Relaxed surfaces of SbNaI4 (P2/c)

Miller indices refer to the conventional cell with roughly a = 7.0 Å, b = 8.8 Å, c = 7.6 Å, beta = 90.5°. A slab's termination, or an adsorbate's site, needn't be the most stable one. Unless it was free, the lattice is the bulk crystal's, which may come from another functional.

A (100) slab with CO added as an adsorbate (CI16Na4OSb4), relaxed in r2SCAN+rVV10 with the first 12 atoms held:
26
Lattice="7.5548 0 0 0 8.8663 0 0 0 25.3853" pbc="T T F"
I 7.004 1.062 6.136
I 3.046 3.195 6.136
I 6.824 5.672 6.136
I 3.226 7.805 6.136
Sb 1.893 1.205 7.938
Na 5.664 3.337 7.911
Na 1.887 5.53 7.911
Sb 5.671 7.661 7.938
I 4.357 1.084 9.724
I 0.71 3.216 9.705
I 4.487 5.65 9.705
I 0.579 7.782 9.724
I 7.049 1.084 13.146
I 3.269 7.775 13.148
I 3.147 3.215 13.171
I 6.926 5.644 13.165
Sb 1.961 1.205 14.936
Sb 5.737 7.659 14.921
Na 5.75 3.329 14.964
Na 1.966 5.525 14.968
I 4.403 1.052 16.733
I 0.812 3.192 16.74
I 4.59 5.664 16.725
I 0.622 7.803 16.729
C 2.638 6.844 19.76
O 3.164 7.816 19.98
